Relaxed structures: Pnma BaCu2Se2(100) on P4mm BaTiO3(110)

1 cell of BaCu2Se2(100) on 2 of BaTiO3(110), with [010] along [001]; the film is strained by +4.6% and −3.3% in the plane and −0.4% along its normal. The learned potential PET-MAD placed the film on the substrate, for up to three pairs of terminations. DFT then relaxed up to 6 Å on each side of the interface, with the rest of the substrate held and the rest of the film rigid, and the same atoms of each slab alone.

The strained slab of Pnma BaCu2Se2(100) alone (10 Ba, 20 Cu and 20 Se atoms), relaxed in r2SCAN+rVV10:
50
Lattice="4.0379 0 0 0 11.2463 0 0 0 35.84" pbc="T T F"
Se 1.969 6.028 6.71
Ba 3.988 8.251 7.409
Se 3.988 0.406 7.826
Ba 1.969 3.12 7.903
Cu 1.968 6.157 9.135
Cu 1.969 10.893 9.085
Se 3.988 4.725 9.855
Se 1.969 8.521 10.033
Cu 3.988 1.103 10.083
Cu 3.987 7.041 10.61
Se 1.969 1.277 11.357
Ba 3.988 9.996 12.196
Ba 1.969 4.439 12.375
Se 3.99 6.863 13.108
Cu 1.971 1.364 13.895
Cu 1.97 7.764 14.103
Se 3.988 2.73 14.479
Se 1.968 10.195 14.779
Cu 3.987 5.154 15.16
Cu 3.988 0.31 15.361
Se 1.967 6.062 16.143
Ba 3.988 8.49 16.876
Ba 1.969 2.862 17.115
Se 3.985 0.437 17.848
Cu 1.968 5.938 18.627
Cu 1.968 10.78 18.834
Se 3.988 4.571 19.212
Se 1.969 8.353 19.51
Cu 3.987 2.142 19.888
Cu 3.988 6.992 20.094
Se 1.969 1.238 20.881
Ba 3.987 10.058 21.615
Ba 1.969 4.439 21.843
Se 3.99 6.863 22.576
Cu 1.971 1.364 23.363
Cu 1.97 7.764 23.571
Se 3.988 2.73 23.947
Se 1.968 10.195 24.247
Cu 3.987 5.154 24.628
Cu 3.987 0.331 24.844
Se 1.968 6.023 25.555
Ba 3.986 8.405 26.28
Ba 1.966 2.922 26.494
Se 3.986 0.334 27.53
Cu 1.969 5.846 28.038
Cu 1.969 10.43 28.16
Se 3.99 4.52 28.733
Cu 3.983 2.232 28.834
Se 1.968 8.211 29.034
Cu 3.988 6.952 29.133

The interface (24 Ba, 20 Cu, 42 O, 20 Se and 14 Ti atoms), relaxed in r2SCAN+rVV10:
120
Lattice="4.0379 0 0 0 11.2463 0 0 0 56" pbc="T T F"
O 1.973 1.396 6.528
O 1.973 7.019 6.528
Ba 4.036 5.618 7.55
Ba 4.036 11.241 7.55
O 3.964 2.929 7.711
O 3.964 8.552 7.711
Ti 2.059 2.592 7.792
Ti 2.059 8.215 7.792
O 1.956 4.353 9.035
O 1.956 9.976 9.035
O 1.985 1.456 9.199
O 1.985 7.079 9.199
Ba 0.016 2.79 10.548
Ti 2.103 5.542 10.505
O 3.947 5.612 10.503
Ba 0.016 8.413 10.548
Ti 2.103 11.165 10.505
O 3.947 11.236 10.503
O 1.974 1.406 11.931
O 1.974 4.217 11.931
O 1.974 7.029 11.931
O 1.974 9.841 11.931
Ba 0.013 0 13.336
Ti 2.087 2.812 13.336
O 3.953 2.812 13.336
Ba 0.013 5.623 13.336
Ti 2.087 8.435 13.336
O 3.953 8.435 13.336
O 1.974 1.406 14.742
O 1.974 4.217 14.742
O 1.974 7.029 14.742
O 1.974 9.841 14.742
Ti 2.087 0 16.148
O 3.953 0 16.148
Ba 0.013 2.812 16.148
Ti 2.087 5.623 16.148
O 3.953 5.623 16.148
Ba 0.013 8.435 16.148
O 1.974 1.406 17.554
O 1.974 4.217 17.554
O 1.974 7.029 17.554
O 1.974 9.841 17.554
Ba 0.013 0 18.96
Ti 2.087 2.812 18.96
O 3.953 2.812 18.96
Ba 0.013 5.623 18.96
Ti 2.087 8.435 18.96
O 3.953 8.435 18.96
O 1.962 7.053 20.344
O 1.971 1.447 20.361
O 1.971 4.242 20.386
O 1.975 9.854 20.409
Ba 0.004 2.814 21.717
Ti 2.091 5.626 21.748
O 3.943 0.026 21.807
O 3.934 5.653 21.76
Ba 0.008 8.459 21.778
Ti 2.1 11.191 21.812
O 1.985 7.126 23.087
O 1.943 1.447 23.166
O 1.928 4.358 23.238
O 1.979 9.993 23.285
Ti 2.064 2.758 24.418
O 3.898 2.92 24.481
Ba 4.016 5.649 24.627
Ti 2.015 8.297 24.553
O 4.022 8.492 24.572
Ba 4.036 0.069 24.814
O 2.018 6.987 25.746
O 1.823 1.781 25.952
Cu 0.041 8.496 26.747
Cu 0.753 3.076 26.938
Se 2.068 9.72 27.126
Cu 2.14 0.807 27.792
Se 0.177 5.194 27.754
Cu 2.165 6.641 27.781
Se 0.102 1.434 28.901
Ba 2.191 3.839 29.768
Ba 0.126 9.58 29.833
Se 2.172 7.093 30.404
Cu 0.142 1.366 31.422
Cu 0.152 6.4 31.525
Se 2.165 11.2 31.984
Se 0.146 3.735 32.281
Cu 2.164 8.771 32.66
Cu 2.164 2.375 32.866
Se 0.145 7.867 33.653
Ba 2.163 5.441 34.387
Ba 0.145 11.068 34.615
Se 2.167 2.246 35.348
Cu 0.147 7.993 36.135
Cu 0.146 3.147 36.343
Se 2.164 9.359 36.719
Se 0.144 5.577 37.019
Cu 2.164 0.537 37.4
Cu 2.164 6.939 37.601
Se 0.144 1.444 38.383
Ba 2.164 3.872 39.116
Ba 0.145 9.491 39.355
Se 2.162 7.066 40.088
Cu 0.144 1.32 40.867
Cu 0.145 6.162 41.074
Se 2.165 11.2 41.452
Se 0.146 3.735 41.749
Cu 2.164 8.771 42.128
Cu 2.164 2.375 42.334
Se 0.145 7.867 43.121
Ba 2.163 5.441 43.855
Ba 0.145 11.068 44.083
Se 2.166 2.247 44.829
Cu 0.147 8.029 45.565
Cu 0.147 2.957 45.939
Se 2.165 9.427 46.193
Se 0.143 5.592 46.394
Cu 2.164 0.646 46.986
Cu 2.161 7.03 47.102
Se 0.145 1.502 48.059
Ba 2.166 4.078 48.445
Ba 0.141 9.276 48.782
Se 2.158 7.053 49.519

The strained slab of Pnma BaCu2Se2(100) alone (10 Ba, 20 Cu and 20 Se atoms), relaxed in r2SCAN+rVV10:
50
Lattice="4.0379 0 0 0 11.2463 0 0 0 35.84" pbc="T T F"
Cu 0.112 8.014 6.703
Se 2.131 9.263 6.811
Cu 0.112 3.288 7.012
Se 0.112 5.58 7.153
Cu 2.131 0.247 7.685
Cu 2.131 6.915 7.798
Se 0.112 1.373 8.317
Ba 2.131 3.983 9.328
Ba 0.112 9.456 9.523
Se 2.131 7.052 10.298
Cu 0.113 1.392 10.975
Cu 0.112 6.207 11.27
Se 2.132 11.24 11.598
Se 0.113 3.776 11.895
Cu 2.131 8.812 12.274
Cu 2.131 2.415 12.479
Se 0.112 7.907 13.267
Ba 2.13 5.481 14
Ba 0.112 11.108 14.228
Se 2.134 2.286 14.961
Cu 0.115 8.033 15.748
Cu 0.114 3.187 15.956
Se 2.131 9.399 16.332
Se 0.111 5.618 16.633
Cu 2.131 0.577 17.013
Cu 2.131 6.979 17.215
Se 0.111 1.485 17.996
Ba 2.131 3.913 18.73
Ba 0.112 9.532 18.968
Se 2.129 7.106 19.701
Cu 0.112 1.361 20.481
Cu 0.112 6.203 20.688
Se 2.132 11.24 21.066
Se 0.113 3.776 21.363
Cu 2.131 8.812 21.742
Cu 2.131 2.415 21.947
Se 0.112 7.907 22.735
Ba 2.13 5.481 23.468
Ba 0.112 11.108 23.697
Se 2.133 2.288 24.442
Cu 0.114 8.069 25.179
Cu 0.114 2.998 25.553
Se 2.132 9.468 25.807
Se 0.11 5.633 26.008
Cu 2.131 0.686 26.6
Cu 2.128 7.07 26.715
Se 0.112 1.543 27.672
Ba 2.133 4.119 28.059
Ba 0.108 9.316 28.395
Se 2.125 7.094 29.132

The interface (24 Ba, 20 Cu, 42 O, 20 Se and 14 Ti atoms), relaxed in r2SCAN+rVV10:
120
Lattice="4.0379 0 0 0 11.2463 0 0 0 57.6" pbc="T T F"
O 1.973 1.396 7.07
O 1.973 7.019 7.07
Ba 4.036 5.618 8.091
Ba 4.036 11.241 8.091
Ti 2.059 2.592 8.334
O 3.964 2.929 8.253
Ti 2.059 8.215 8.334
O 3.964 8.552 8.253
O 1.956 4.353 9.577
O 1.956 9.976 9.577
O 1.985 1.456 9.741
O 1.985 7.079 9.741
Ti 2.103 5.542 11.047
O 3.947 5.612 11.045
Ti 2.103 11.165 11.047
O 3.947 11.236 11.045
Ba 0.016 2.79 11.09
Ba 0.016 8.413 11.09
O 1.974 1.406 12.473
O 1.974 4.217 12.473
O 1.974 7.029 12.473
O 1.974 9.841 12.473
Ba 0.013 0 13.878
Ti 2.087 2.812 13.878
O 3.953 2.812 13.878
Ba 0.013 5.623 13.878
Ti 2.087 8.435 13.878
O 3.953 8.435 13.878
O 1.974 1.406 15.284
O 1.974 4.217 15.284
O 1.974 7.029 15.284
O 1.974 9.841 15.284
Ti 2.087 0 16.69
O 3.953 0 16.69
Ba 0.013 2.812 16.69
Ti 2.087 5.623 16.69
O 3.953 5.623 16.69
Ba 0.013 8.435 16.69
O 1.974 1.406 18.096
O 1.974 4.217 18.096
O 1.974 7.029 18.096
O 1.974 9.841 18.096
Ba 0.013 0 19.502
Ti 2.087 2.812 19.502
O 3.953 2.812 19.502
Ba 0.013 5.623 19.502
Ti 2.087 8.435 19.502
O 3.953 8.435 19.502
O 1.964 1.436 20.91
O 1.977 4.237 20.918
O 1.969 7.072 20.891
O 1.974 9.865 20.952
Ti 2.097 0.026 22.346
Ti 2.092 5.56 22.284
O 3.957 5.66 22.305
Ba 0.007 8.469 22.252
O 3.931 0.033 22.354
Ba 0.007 2.813 22.354
O 1.974 1.493 23.684
O 1.977 4.377 23.743
O 1.969 7.074 23.681
O 1.921 10.001 23.832
Ti 2.065 8.379 24.925
O 3.979 2.889 25.117
Ba 0.019 5.571 25.084
O 3.919 8.587 25.083
Ti 2.046 2.628 25.211
Ba 4.034 0.05 25.351
O 2.001 1.324 26.334
O 1.863 7.542 26.493
Se 2.036 4.541 27.567
Ba 3.877 7.512 28.029
Cu 0.029 3.706 28.5
Cu 3.883 10.887 29.32
Se 1.865 9.628 29.356
Cu 1.807 5.453 29.771
Se 3.9 1.906 29.987
Cu 1.869 0.585 30.488
Se 3.856 5.962 31.047
Ba 1.868 3.416 32.002
Ba 3.888 9.128 32.142
Se 1.872 0.275 32.954
Cu 3.891 6.013 33.676
Cu 3.89 1.167 33.884
Se 1.87 7.379 34.26
Se 3.888 3.597 34.561
Cu 1.869 9.803 34.941
Cu 1.87 4.959 35.143
Se 3.887 10.711 35.924
Ba 1.87 1.892 36.657
Ba 3.889 7.511 36.896
Se 1.867 5.086 37.629
Cu 3.888 10.587 38.409
Cu 3.888 4.182 38.615
Se 1.87 9.22 38.993
Se 3.889 1.755 39.291
Cu 1.869 6.791 39.67
Cu 1.87 0.395 39.875
Se 3.889 5.887 40.663
Ba 1.869 3.461 41.396
Ba 3.889 9.088 41.624
Se 1.872 0.266 42.357
Cu 3.891 6.013 43.144
Cu 3.89 1.167 43.352
Se 1.87 7.379 43.728
Se 3.888 3.597 44.029
Cu 1.869 9.803 44.409
Cu 1.87 4.959 44.611
Se 3.887 10.711 45.392
Ba 1.868 1.859 46.094
Ba 3.886 7.598 46.312
Se 1.869 4.985 47.102
Cu 3.886 10.387 47.864
Cu 3.889 5.318 48.334
Se 1.868 9.081 48.455
Cu 1.87 0.17 48.999
Se 3.888 1.466 48.968
Cu 1.866 7.094 49.737
Ba 1.867 3.656 50.205
Se 3.886 6.093 50.577

The strained slab of Pnma BaCu2Se2(100) alone (10 Ba, 20 Cu and 20 Se atoms), relaxed in r2SCAN+rVV10:
50
Lattice="4.0379 0 0 0 11.2463 0 0 0 36" pbc="T T F"
Se 1.855 4.921 6.586
Ba 3.874 7.346 6.921
Cu 3.873 3.912 7.404
Se 1.855 9.529 8.17
Cu 3.873 10.833 8.161
Se 3.874 1.916 8.706
Cu 1.857 5.689 8.811
Cu 1.855 0.599 9.269
Se 3.875 6.04 10.043
Ba 1.856 3.414 10.81
Ba 3.875 9.163 11.018
Se 1.857 0.315 11.767
Cu 3.877 6.054 12.534
Cu 3.876 1.208 12.742
Se 1.856 7.42 13.118
Se 3.874 3.638 13.419
Cu 1.855 9.844 13.799
Cu 1.856 5 14.001
Se 3.873 10.752 14.783
Ba 1.856 1.933 15.516
Ba 3.875 7.552 15.754
Se 1.854 5.127 16.488
Cu 3.874 10.628 17.267
Cu 3.874 4.223 17.474
Se 1.857 9.261 17.852
Se 3.875 1.796 18.149
Cu 1.855 6.832 18.528
Cu 1.856 0.436 18.733
Se 3.875 5.928 19.521
Ba 1.855 3.502 20.254
Ba 3.875 9.129 20.483
Se 1.859 0.307 21.215
Cu 3.877 6.054 22.003
Cu 3.876 1.208 22.21
Se 1.856 7.42 22.587
Se 3.874 3.638 22.887
Cu 1.855 9.844 23.267
Cu 1.856 5 23.469
Se 3.873 10.752 24.251
Ba 1.854 1.9 24.952
Ba 3.873 7.639 25.171
Se 1.856 5.026 25.96
Cu 3.873 10.428 26.722
Cu 3.875 5.359 27.192
Se 1.855 9.122 27.314
Se 3.875 1.507 27.827
Cu 1.856 0.211 27.857
Cu 1.852 7.135 28.596
Ba 1.853 3.697 29.063
Se 3.872 6.134 29.435
